Relaxed structures from a DFT study of an N dangling bond (backed by three Al) near the interface of Al2O3 on Al0.25Ga0.75N(0001)

They can include metastable forms and reference structures, such as a clean host or a free molecule. Learned potentials proposed many of the starting structures, and made any amorphous part.

A reaction's end (Al71Ga56H5N75O79, charge +1), relaxed in r2SCAN:
286
Lattice="11.4785 0 0 -0.4415 11.47 0 -0.3357 -0.4538 23.5157" pbc="T T T"
N 3.501 0.891 0.007
N 0.804 10.093 0.046
N 2.541 3.992 0.092
N 10.959 4.79 0.097
N 7.871 5.485 0.051
N 0.359 1.683 0.184
N 4.725 6.289 0.191
N 6.935 8.597 0.163
N 3.955 9.326 0.246
N 6.546 0.152 0.311
N 8.709 2.394 0.329
N 1.746 7.079 0.264
N 10.057 7.846 0.299
N 9.122 10.932 0.295
Al 5.187 1.45 0.722
Ga 2.187 2.178 0.718
Ga 7.337 3.749 0.721
Ga 4.333 4.459 0.742
Ga 10.509 3.013 0.757
Ga 1.238 5.253 0.794
Ga 9.589 6.007 0.805
Ga 6.556 6.766 0.765
Al 3.495 7.57 0.839
Ga 0.366 8.353 0.843
Ga 2.57 10.621 0.753
Ga 10.962 11.339 0.8
Al 8.278 0.662 0.93
Ga 8.682 9.091 0.879
Al 5.67 9.825 0.857
N 5.178 1.392 2.663
N 2.155 2.167 2.689
N 10.518 2.969 2.703
N 7.394 3.731 2.701
N 4.322 4.482 2.702
N 1.244 5.3 2.743
N 6.531 6.797 2.72
N 3.402 7.555 2.724
N 5.664 9.888 2.741
N 2.556 10.667 2.712
N 10.95 11.37 2.741
N 8.242 0.666 2.788
N 9.618 6.013 2.755
N 0.399 8.305 2.782
N 8.732 9.09 2.797
Al 3.446 0.93 3.331
Ga 5.636 3.191 3.329
Ga 2.553 3.974 3.336
Ga 4.758 6.279 3.341
Ga 3.871 9.359 3.345
Al 6.498 0.176 3.353
Ga 0.368 1.695 3.355
Ga 8.736 2.473 3.361
Ga 10.955 4.746 3.38
Ga 7.837 5.508 3.363
Al 1.687 7.042 3.369
Ga 10.075 7.807 3.378
Ga 6.959 8.578 3.4
Ga 0.812 10.114 3.392
Ga 9.173 10.88 3.406
N 6.518 0.176 5.248
N 3.407 0.895 5.249
N 0.314 1.72 5.311
N 8.784 2.475 5.315
N 5.644 3.212 5.282
N 2.547 3.975 5.288
N 10.93 4.705 5.337
N 7.814 5.545 5.312
N 4.798 6.311 5.3
N 1.667 7.034 5.268
N 10.037 7.838 5.329
N 3.841 9.385 5.296
N 0.828 10.126 5.338
N 6.993 8.561 5.351
N 9.176 10.835 5.352
Ga 8.285 0.677 5.928
Ga 5.174 1.428 5.909
Ga 2.101 2.191 5.942
Al 10.507 2.957 5.948
Ga 7.416 3.733 5.918
Ga 4.32 4.507 5.891
Ga 1.226 5.254 5.947
Ga 9.61 6.026 5.92
Al 6.531 6.805 5.908
Ga 3.431 7.578 5.913
Ga 0.35 8.326 5.936
Al 8.737 9.083 5.935
Ga 5.633 9.864 5.918
Al 2.553 10.631 5.924
Ga -0.085 -0.084 5.965
N 4.27 4.496 7.833
N 6.533 6.808 7.795
N 8.754 9.098 7.83
N 2.567 10.607 7.826
N -0.056 -0.051 7.924
N 8.287 0.706 7.887
N 5.161 1.445 7.859
N 2.059 2.228 7.922
N 10.499 2.904 7.859
N 7.439 3.7 7.871
N 1.253 5.225 7.924
N 9.619 6.013 7.863
N 3.434 7.624 7.868
N 0.35 8.317 7.887
N 5.585 9.875 7.867
Ga 5.629 3.237 8.442
Ga 4.759 6.3 8.415
Ga 6.963 8.617 8.441
Ga 6.505 0.193 8.506
Ga 3.395 0.921 8.512
Al 0.332 1.69 8.542
Al 8.749 2.45 8.464
Al 2.573 3.969 8.479
Ga 10.909 4.719 8.503
Ga 7.84 5.524 8.465
Ga 1.68 7.052 8.505
Ga 10.06 7.794 8.506
Al 3.855 9.379 8.475
Ga 0.81 10.096 8.542
Ga 9.195 10.886 8.504
N 4.767 6.281 10.337
N 8.775 2.471 10.35
N 5.602 3.273 10.383
N 2.65 3.98 10.393
N 7.81 5.537 10.416
N 6.938 8.697 10.377
N 3.852 9.419 10.376
N 6.464 0.208 10.474
N 3.366 0.892 10.486
N 0.301 1.685 10.495
N 10.875 4.698 10.477
N 1.691 7.029 10.484
N 10.061 7.763 10.455
N 0.849 10.051 10.515
N 9.211 10.889 10.455
Ga 7.404 3.718 10.921
Ga 1.232 5.2 10.889
Ga 5.121 1.516 11.03
Al 10.456 2.933 11.045
Al 4.378 4.565 10.986
Ga 6.504 6.865 10.958
Ga 3.492 7.599 10.972
Ga 8.747 9.11 10.998
Al 5.597 9.907 10.987
Ga 8.281 0.692 11.07
Ga 2.08 2.23 11.064
Ga 0.339 8.259 11.142
Al 2.551 10.607 11.126
Ga -0.063 -0.176 11.19
Ga 9.539 6.011 11.162
H 8.329 0.734 12.611
O 1.156 4.985 12.724
O 6.598 7.337 12.731
O 5.349 9.898 12.732
O 7.334 3.369 12.761
O 4.721 4.76 12.755
O 3.863 7.476 12.78
O 9.066 8.97 12.825
O 4.729 2.019 12.858
O 10.402 2.973 12.877
O 2.596 10.817 12.932
O 1.853 2.408 12.998
O 9.003 6.109 12.998
O -0.253 10.754 13.009
O 0.23 7.887 13.053
Al 5.678 3.392 13.62
Al 8.157 7.652 13.554
Al 8.762 2.837 13.746
Al 0.51 3.554 13.67
Al 5.317 8.276 13.691
Al 3.969 6.03 13.803
Al 0.828 6.376 13.774
Al 4.182 10.714 13.822
Al 10.568 9.205 13.942
Al 3.309 2.165 13.987
Al 1.118 11.188 14.209
O -0.368 5.359 14.605
O 8.676 1.294 14.687
O 2.388 6.168 14.662
O 5.505 0.398 14.841
Al 9.327 5.696 14.768
O 6.95 8.567 14.762
O 4.126 3.528 14.857
O 5.092 6.762 14.916
O 4.236 9.293 14.861
O 3.028 0.738 15.05
O 9.595 7.589 14.975
O 0.365 0.794 15.126
O 6.664 2.918 15.087
O 9.027 3.942 15.062
O 0.745 9.676 15.131
O 9.441 10.169 15.14
Al 10.11 0.411 15.332
Al 7.002 1.109 15.449
O 0.827 3.334 15.416
O 7.521 5.853 15.502
Al 7.959 9.551 15.872
Al 6.496 7.224 15.999
Al 7.472 4.155 16.162
Al -0.134 4.727 16.321
Al 4.454 0.766 16.37
Al 2.338 6.342 16.431
Al 4.019 9.021 16.549
O 7.27 11.046 16.47
Al 0.537 1.899 16.58
Al 4.325 3.857 16.594
O 2.5 8.094 16.733
O 9.737 5.7 16.826
Al 0.998 9.133 16.774
O 10.238 1.128 16.944
O 0.741 6.082 16.93
Al 9.644 7.484 16.86
O 7.978 8.157 16.98
O 6.11 1.37 17.05
O 3.771 2.275 17.189
O 5.915 4.434 17.215
O 5.307 7.949 17.214
O 3.274 5.127 17.299
O 10.825 8.754 17.288
O 3.953 10.657 17.292
O -0.277 3.351 17.528
O 8.449 3.72 17.661
Al 9.589 2.442 17.886
Al 7.095 0.323 17.962
O 1.372 1.361 18.095
O 1.595 9.821 18.358
Al 9.091 5.297 18.551
O 8.342 1.232 18.826
Al 3.359 2.276 18.917
O 9.727 7.153 18.883
Al 5.074 7.583 18.936
Al 5.903 4.577 19.031
Al 10.272 9.136 18.968
Al 1.539 -0.087 19.118
O 8.661 10.045 19.05
O 5.888 10.71 19.106
O 2.123 3.603 19.208
Al 2.928 5.242 19.232
Al 4.07 10.561 19.208
O -0.604 10.861 19.175
Al 0.286 3.339 19.313
O 4.658 5.921 19.302
O 3.753 8.73 19.258
Al 9.859 0.278 19.393
O 3.399 0.526 19.44
O 10.693 4.859 19.419
O 1.713 6.577 19.355
O 10.338 2.15 19.538
O 4.865 3.19 19.541
Al 1.961 8.373 19.521
O 7.54 5.131 19.556
Al -0.146 6.569 19.669
Al 7.119 9.592 19.676
O 6.518 7.998 19.774
O 0.145 8.418 19.942
Al 8.531 2.121 20.607
O 1.587 -0.33 21.017
O 9.31 0.496 21.136
O 6.882 2.129 21.133
O 0.548 3.485 21.185
O 3.049 5.043 21.163
O 3.986 10.541 21.183
O 8.988 3.779 21.338
O 2.059 8.604 21.339
O 3.433 2.203 21.368
Al 5.322 2.868 21.426
O 5.811 4.699 21.424
O 10.835 6.273 21.432
O 7.265 9.67 21.442
Al 7.609 5.032 21.519
Al 3.188 0.379 21.559
O 8.031 6.832 21.589
O 4.835 7.567 21.577
O 10.012 9.202 21.563
Al 0.477 9.522 21.615
Al 2.254 3.549 21.725
Al 10.622 4.461 21.711
Al 6.642 7.99 21.732
Al 4.474 5.821 21.839
Al 3.681 8.927 21.9
Al 9.642 7.455 21.986
Al 8.753 10.43 21.988
H 0.015 1.212 22.678
H 6.263 -0.326 22.802
H 8.226 1.887 22.84
H 1.377 6.65 22.759
N 5.273 2.71 23.51

A reaction's end (Al71Ga56H5N75O79, charge +1), relaxed in r2SCAN:
286
Lattice="11.4785 0 0 -0.4415 11.47 0 -0.3357 -0.4538 23.5157" pbc="T T T"
N 3.489 0.883 0.014
N 2.53 3.993 0.121
N 10.95 4.794 0.106
N 7.85 5.501 0.063
N 0.797 10.089 0.06
N 0.352 1.681 0.198
N 8.716 2.398 0.151
N 4.714 6.286 0.2
N 6.92 8.596 0.183
N 6.537 0.158 0.311
N 1.735 7.079 0.275
N 10.041 7.846 0.326
N 3.947 9.326 0.255
N 9.112 10.921 0.33
Al 5.172 1.444 0.723
Ga 2.179 2.173 0.733
Ga 7.355 3.737 0.705
Ga 10.491 3.012 0.769
Ga 4.324 4.46 0.757
Ga 1.222 5.255 0.81
Ga 9.578 6.006 0.817
Ga 6.54 6.769 0.786
Al 3.485 7.57 0.849
Ga 2.561 10.617 0.765
Ga 10.956 11.335 0.814
Al 8.281 0.708 0.891
Ga 0.356 8.351 0.858
Ga 8.666 9.089 0.908
Al 5.661 9.83 0.87
N 5.17 1.393 2.66
N 2.15 2.164 2.7
N 10.511 2.967 2.707
N 7.393 3.724 2.681
N 4.319 4.479 2.709
N 6.521 6.796 2.734
N 3.396 7.553 2.732
N 2.549 10.665 2.721
N 8.236 0.682 2.76
N 1.238 5.3 2.757
N 9.611 6.011 2.764
N 0.392 8.303 2.794
N 8.721 9.088 2.819
N 5.657 9.889 2.75
N 10.945 11.368 2.752
Al 6.498 0.18 3.346
Al 3.441 0.928 3.339
Ga 5.635 3.187 3.328
Ga 2.548 3.971 3.344
Ga 0.363 1.693 3.363
Ga 8.731 2.471 3.363
Ga 10.949 4.746 3.389
Ga 7.83 5.503 3.364
Ga 4.75 6.277 3.352
Al 1.68 7.042 3.38
Ga 10.068 7.805 3.39
Ga 6.949 8.577 3.414
Ga 3.865 9.359 3.354
Ga 0.806 10.112 3.403
Ga 9.161 10.888 3.401
N 6.518 0.176 5.242
N 3.405 0.892 5.253
N 0.311 1.719 5.316
N 8.781 2.473 5.314
N 5.644 3.209 5.279
N 2.544 3.973 5.293
N 10.927 4.701 5.343
N 7.81 5.539 5.312
N 4.793 6.308 5.307
N 1.663 7.031 5.275
N 10.033 7.835 5.337
N 3.837 9.382 5.302
N 0.824 10.123 5.346
N 9.169 10.836 5.349
N 6.987 8.557 5.36
Ga 8.282 0.676 5.932
Ga 5.174 1.425 5.909
Ga 2.098 2.188 5.948
Ga 7.414 3.729 5.923
Ga 4.318 4.502 5.895
Ga 9.605 6.022 5.926
Al 6.528 6.801 5.913
Ga 3.427 7.576 5.92
Ga 0.347 8.323 5.943
Al 8.733 9.082 5.936
Ga 5.63 9.864 5.921
Al 2.55 10.628 5.93
Ga 11.388 -0.086 5.967
Al 10.503 2.954 5.953
Ga 1.223 5.25 5.954
N 4.27 4.49 7.834
N 6.533 6.802 7.798
N 8.754 9.094 7.83
N 2.567 10.604 7.829
N -0.058 -0.055 7.924
N 8.285 0.702 7.889
N 5.16 1.442 7.857
N 2.059 2.224 7.925
N 10.497 2.9 7.862
N 7.439 3.695 7.874
N 1.252 5.221 7.928
N 9.618 6.008 7.866
N 3.432 7.619 7.871
N 0.348 8.312 7.891
N 5.584 9.871 7.868
Ga 5.629 3.232 8.445
Ga 4.758 6.295 8.416
Ga 6.963 8.613 8.442
Ga 6.502 0.188 8.508
Ga 3.396 0.918 8.515
Al 0.331 1.685 8.545
Al 8.749 2.444 8.47
Al 2.572 3.965 8.483
Ga 10.908 4.715 8.508
Ga 7.84 5.519 8.47
Ga 1.679 7.048 8.511
Ga 10.058 7.789 8.51
Al 3.855 9.374 8.477
Ga 0.809 10.092 8.542
Ga 9.194 10.881 8.505
N 4.766 6.276 10.335
N 8.777 2.462 10.355
N 5.604 3.267 10.383
N 2.652 3.976 10.396
N 7.813 5.53 10.419
N 6.939 8.69 10.377
N 3.853 9.411 10.376
N 6.46 0.2 10.472
N 3.368 0.887 10.488
N 0.303 1.68 10.496
N 10.876 4.692 10.481
N 1.691 7.024 10.487
N 10.061 7.756 10.457
N 0.85 10.044 10.51
N 9.214 10.881 10.453
Ga 7.406 3.711 10.922
Ga 1.233 5.195 10.896
Ga 5.124 1.511 11.034
Al 10.459 2.927 11.047
Al 4.382 4.56 10.986
Ga 6.503 6.857 10.956
Ga 3.493 7.592 10.978
Ga 8.747 9.104 11
Al 5.597 9.899 10.988
Ga 8.279 0.68 11.071
Ga 2.084 2.225 11.067
Ga 0.339 8.254 11.144
Al 2.553 10.598 11.122
Ga -0.06 -0.183 11.187
Ga 9.541 6.004 11.171
H 8.313 0.693 12.607
O 4.736 4.762 12.749
O 1.155 4.986 12.731
O 6.597 7.32 12.726
O 5.348 9.88 12.731
O 7.341 3.369 12.762
O 3.862 7.462 12.785
O 9.066 8.958 12.826
O 4.736 2.027 12.857
O 10.41 2.974 12.877
O 2.599 10.797 12.924
O 1.865 2.414 12.997
O 9.007 6.1 13.009
O -0.241 10.741 12.999
O 0.23 7.882 13.054
Al 8.156 7.637 13.548
Al 5.689 3.397 13.62
Al 8.772 2.85 13.746
Al 0.518 3.549 13.672
Al 5.319 8.262 13.692
Al 3.97 6.015 13.81
Al 0.826 6.375 13.784
Al 4.182 10.704 13.82
Al 10.579 9.204 13.935
Al 3.319 2.169 13.988
Al 1.137 11.176 14.202
O 8.682 1.288 14.639
O -0.369 5.372 14.623
O 2.387 6.168 14.671
O 5.527 0.388 14.814
O 4.124 3.558 14.842
Al 9.325 5.699 14.794
O 6.958 8.539 14.754
O 5.092 6.751 14.924
O 4.241 9.284 14.865
O 3.068 0.722 15.03
O 9.579 7.594 14.998
O 0.41 0.802 15.09
O 6.66 2.913 15.096
O 9.026 3.943 15.067
O 0.756 9.665 15.131
O 9.478 10.183 15.118
Al 10.142 0.435 15.284
Al 7.027 1.091 15.419
O 0.834 3.349 15.416
O 7.517 5.839 15.532
Al 8.008 9.516 15.827
Al 6.498 7.219 16.009
Al 7.489 4.133 16.18
Al 4.494 0.75 16.349
Al -0.132 4.734 16.339
Al 2.333 6.344 16.437
O 7.278 10.993 16.387
Al 0.527 1.921 16.568
Al 4.339 3.873 16.579
Al 4.018 9.013 16.551
O 2.496 8.095 16.75
O 10.274 1.238 16.837
O 9.735 5.689 16.841
Al 0.985 9.128 16.779
O 0.735 6.104 16.942
Al 9.637 7.472 16.904
O 6.146 1.317 17.035
O 7.976 8.166 16.993
O 3.824 2.276 17.146
O 5.917 4.423 17.236
O 5.299 7.934 17.227
O 3.267 5.122 17.308
O 10.805 8.771 17.305
O 3.946 10.65 17.294
O -0.242 3.393 17.56
O 8.459 3.704 17.684
Al 7.161 0.242 17.891
O 1.495 1.341 18.026
Al 9.578 2.391 17.964
O 1.568 9.818 18.372
Al 9.07 5.256 18.564
O 8.397 1.133 18.718
Al 3.235 2.215 18.802
O 9.713 7.127 18.883
Al 5.058 7.571 18.946
Al 5.888 4.55 19.044
Al 10.262 9.196 18.977
Al 1.504 -0.087 19.116
O 5.889 10.719 19.1
O 2.107 3.592 19.216
Al 2.906 5.23 19.239
O 8.66 10.039 19.182
Al 4.063 10.559 19.201
O -0.648 10.917 19.188
Al 0.264 3.349 19.334
O 4.644 5.903 19.326
O 3.737 8.724 19.269
O 1.685 6.565 19.385
Al 9.823 0.378 19.545
O 3.393 0.522 19.475
O 10.512 2.061 19.498
O 10.632 4.837 19.512
Al 1.939 8.37 19.529
O 4.861 3.134 19.569
O 7.52 5.117 19.595
Al -0.184 6.576 19.688
Al 7.096 9.594 19.712
O 6.489 8.003 19.804
O 0.116 8.432 19.954
H 6.839 1.749 20.192
O 1.567 -0.339 21.025
O 6.758 1.967 21.137
O 0.531 3.508 21.215
O 3.051 5.014 21.177
O 3.983 10.536 21.194
O 9.284 0.519 21.291
O 2.044 8.598 21.348
O 3.385 2.2 21.43
O 5.795 4.662 21.447
Al 5.145 2.902 21.452
O 8.923 3.762 21.472
Al 7.586 5.073 21.528
O 10.818 6.293 21.459
O 7.221 9.685 21.484
Al 3.167 0.366 21.557
O 8.014 6.854 21.604
O 4.816 7.558 21.596
O 10.007 9.197 21.607
Al 0.466 9.516 21.631
Al 10.596 4.478 21.705
Al 8.464 2.047 21.82
Al 2.215 3.55 21.76
Al 6.615 7.999 21.759
Al 4.461 5.817 21.851
Al 3.665 8.925 21.909
Al 9.628 7.462 22.017
Al 8.737 10.382 22.034
H 0.023 1.203 22.692
H 6.228 -0.353 22.803
H 1.361 6.65 22.77
N 5.268 2.706 23.492

A reaction's end (Al71Ga56H5N75O79, charge +1), relaxed in HSE06:
286
Lattice="11.4785 0 0 -0.4415 11.47 0 -0.3357 -0.4538 23.5157" pbc="T T T"
N 3.491 0.887 0.011
N 2.533 3.997 0.115
N 10.954 4.798 0.107
N 7.852 5.505 0.064
N 0.8 10.094 0.061
N 0.356 1.685 0.202
N 8.72 2.402 0.152
N 4.716 6.291 0.2
N 6.923 8.602 0.182
N 6.539 0.162 0.313
N 1.738 7.084 0.278
N 10.044 7.851 0.323
N 3.949 9.331 0.251
N 9.116 10.927 0.325
Al 5.174 1.45 0.72
Ga 2.183 2.178 0.731
Ga 7.357 3.741 0.702
Ga 10.495 3.016 0.77
Ga 4.325 4.465 0.753
Ga 1.227 5.26 0.807
Ga 9.582 6.01 0.813
Ga 6.541 6.775 0.782
Al 3.488 7.575 0.848
Ga 2.565 10.623 0.762
Ga 10.959 11.34 0.813
Al 8.283 0.712 0.889
Ga 0.359 8.356 0.856
Ga 8.669 9.096 0.904
Al 5.663 9.834 0.869
N 5.172 1.399 2.658
N 2.153 2.17 2.698
N 10.514 2.972 2.707
N 7.396 3.728 2.679
N 4.322 4.485 2.706
N 6.524 6.801 2.731
N 3.399 7.56 2.731
N 5.659 9.893 2.748
N 2.551 10.67 2.718
N 8.24 0.686 2.759
N 1.241 5.303 2.754
N 9.614 6.016 2.761
N 0.394 8.309 2.793
N 8.724 9.093 2.815
N 10.947 11.373 2.751
Al 6.501 0.184 3.34
Al 3.443 0.932 3.335
Ga 5.638 3.193 3.324
Ga 2.552 3.977 3.342
Ga 4.754 6.282 3.348
Ga 0.366 1.697 3.36
Ga 8.734 2.477 3.359
Ga 10.952 4.751 3.386
Ga 7.833 5.508 3.359
Al 1.683 7.046 3.376
Ga 10.07 7.81 3.386
Ga 6.953 8.582 3.41
Ga 3.867 9.366 3.35
Ga 0.809 10.118 3.401
Ga 9.164 10.891 3.398
N 6.521 0.181 5.237
N 3.407 0.899 5.25
N 0.314 1.724 5.312
N 8.783 2.479 5.31
N 5.646 3.215 5.275
N 2.548 3.978 5.291
N 10.929 4.708 5.339
N 7.813 5.545 5.307
N 4.796 6.313 5.303
N 1.666 7.036 5.272
N 10.037 7.84 5.333
N 3.84 9.388 5.297
N 0.827 10.129 5.343
N 9.173 10.841 5.346
N 6.989 8.564 5.355
Ga 8.286 0.682 5.926
Ga 5.177 1.43 5.902
Ga 2.1 2.194 5.944
Al 10.506 2.96 5.947
Ga 7.416 3.735 5.918
Ga 4.321 4.507 5.891
Ga 1.226 5.255 5.949
Ga 9.607 6.028 5.922
Al 6.531 6.806 5.908
Ga 3.431 7.582 5.914
Ga 0.35 8.329 5.938
Al 8.736 9.087 5.932
Ga 5.632 9.87 5.914
Al 2.553 10.633 5.924
Ga -0.088 -0.079 5.964
N 4.273 4.497 7.83
N 6.536 6.808 7.794
N 8.756 9.102 7.827
N 2.57 10.61 7.824
N -0.054 -0.049 7.92
N 8.287 0.708 7.883
N 5.163 1.448 7.851
N 2.062 2.23 7.92
N 10.501 2.907 7.856
N 7.44 3.702 7.868
N 1.255 5.228 7.923
N 9.621 6.014 7.861
N 3.435 7.624 7.866
N 0.352 8.318 7.886
N 5.588 9.879 7.861
Ga 5.63 3.237 8.439
Ga 4.761 6.3 8.412
Ga 6.964 8.619 8.434
Ga 6.504 0.194 8.502
Ga 3.399 0.924 8.508
Al 0.333 1.692 8.54
Al 8.751 2.452 8.459
Al 2.575 3.972 8.478
Ga 10.911 4.721 8.502
Ga 7.844 5.525 8.464
Ga 1.682 7.054 8.506
Ga 10.061 7.796 8.502
Al 3.859 9.38 8.468
Ga 0.813 10.097 8.536
Ga 9.198 10.889 8.499
N 8.778 2.474 10.342
N 4.771 6.281 10.331
N 5.606 3.273 10.376
N 2.653 3.983 10.391
N 7.814 5.538 10.412
N 10.065 7.762 10.45
N 6.943 8.698 10.369
N 3.856 9.416 10.366
N 9.218 10.888 10.447
N 6.465 0.208 10.465
N 3.371 0.895 10.479
N 0.307 1.687 10.492
N 10.878 4.702 10.473
N 1.695 7.029 10.482
N 0.854 10.048 10.504
Ga 7.407 3.719 10.916
Ga 1.234 5.201 10.892
Ga 5.127 1.516 11.024
Al 10.46 2.936 11.036
Al 4.385 4.565 10.982
Ga 6.507 6.867 10.95
Ga 3.497 7.598 10.968
Ga 8.751 9.111 10.993
Al 5.599 9.906 10.979
Ga 8.285 0.692 11.055
Ga 2.087 2.232 11.06
Ga 0.343 8.258 11.138
Al 2.557 10.606 11.112
Ga -0.055 -0.177 11.179
Ga 9.541 6.012 11.163
H 8.326 0.73 12.597
O 1.143 4.987 12.726
O 6.607 7.339 12.718
O 5.344 9.891 12.722
O 4.743 2.027 12.847
O 7.34 3.374 12.754
O 4.731 4.762 12.75
O 3.875 7.473 12.773
O 9.077 8.963 12.818
O 10.409 2.98 12.867
O 2.602 10.803 12.914
O 1.876 2.421 12.992
O 9.01 6.113 13.003
O 0.236 7.884 13.048
O -0.231 10.745 12.992
Al 8.165 7.647 13.543
Al 5.691 3.393 13.617
Al 8.767 2.854 13.741
Al 0.518 3.547 13.662
Al 5.327 8.276 13.682
Al 3.983 6.034 13.798
Al 0.828 6.375 13.78
Al 4.18 10.713 13.816
Al 10.588 9.212 13.925
Al 3.331 2.16 13.978
Al 1.14 11.172 14.199
O 8.693 1.291 14.633
O -0.37 5.388 14.621
O 2.398 6.169 14.656
O 6.967 8.549 14.747
O 5.537 0.392 14.807
O 4.141 3.533 14.845
Al 9.325 5.709 14.787
O 5.102 6.768 14.912
O 4.249 9.293 14.859
O 3.083 0.71 15.016
O 9.572 7.601 14.995
O 0.422 0.799 15.094
O 6.679 2.914 15.086
O 9.026 3.955 15.054
O 0.757 9.662 15.127
O 9.49 10.19 15.107
Al 10.152 0.44 15.28
Al 7.038 1.091 15.411
O 0.812 3.349 15.405
O 7.52 5.846 15.539
Al 8.025 9.518 15.814
Al 6.506 7.233 15.999
Al 7.499 4.138 16.175
Al 4.509 0.745 16.342
Al -0.134 4.738 16.33
Al 2.343 6.337 16.425
O 7.296 10.996 16.375
Al 4.022 9.012 16.542
Al 0.527 1.927 16.566
Al 4.35 3.86 16.58
O 2.502 8.091 16.736
O 10.283 1.248 16.828
O 9.74 5.691 16.837
Al 0.987 9.117 16.77
O 0.748 6.098 16.927
Al 9.635 7.472 16.901
O 6.158 1.309 17.023
O 7.98 8.176 16.985
O 3.833 2.265 17.148
O 5.925 4.411 17.236
O 5.302 7.935 17.221
O 3.276 5.115 17.299
O 10.808 8.766 17.302
O 3.953 10.647 17.29
O -0.233 3.398 17.558
O 8.471 3.708 17.677
Al 7.174 0.237 17.88
O 1.499 1.347 18.029
Al 9.586 2.393 17.959
O 1.565 9.812 18.363
Al 9.077 5.254 18.56
O 8.408 1.129 18.705
Al 3.228 2.212 18.797
O 9.717 7.123 18.876
Al 5.059 7.577 18.941
Al 5.89 4.553 19.041
Al 10.271 9.201 18.972
Al 1.51 -0.09 19.11
O 5.897 10.719 19.09
O 2.111 3.593 19.219
Al 2.912 5.23 19.233
O 8.669 10.038 19.192
Al 4.068 10.558 19.193
O -0.644 10.921 19.183
Al 0.266 3.353 19.332
O 4.648 5.908 19.317
O 3.736 8.726 19.264
O 1.685 6.566 19.381
Al 9.827 0.382 19.542
O 3.393 0.519 19.469
O 10.514 2.065 19.493
O 10.635 4.839 19.509
Al 1.938 8.371 19.527
O 4.863 3.143 19.57
O 7.525 5.112 19.593
Al -0.186 6.577 19.685
Al 7.101 9.599 19.713
O 6.483 8.014 19.807
O 0.116 8.431 19.953
H 6.841 1.765 20.195
O 1.572 -0.342 21.019
O 6.762 1.981 21.136
O 0.535 3.516 21.212
O 3.061 5.015 21.172
O 3.984 10.537 21.187
O 9.283 0.525 21.287
O 2.045 8.6 21.343
O 3.389 2.199 21.425
Al 5.144 2.912 21.448
O 5.798 4.67 21.447
O 8.926 3.766 21.477
Al 7.589 5.076 21.527
O 10.811 6.294 21.454
O 7.227 9.687 21.483
Al 3.17 0.365 21.55
O 8.013 6.859 21.604
O 4.817 7.562 21.596
O 10.013 9.2 21.611
Al 0.47 9.519 21.63
Al 10.598 4.481 21.704
Al 8.464 2.052 21.822
Al 2.221 3.553 21.751
Al 6.615 8.004 21.758
Al 4.465 5.821 21.851
Al 3.666 8.928 21.903
Al 9.628 7.466 22.015
Al 8.742 10.386 22.028
H 0.025 1.208 22.698
H 6.23 -0.351 22.807
H 1.369 6.658 22.775
N 5.269 2.712 23.492
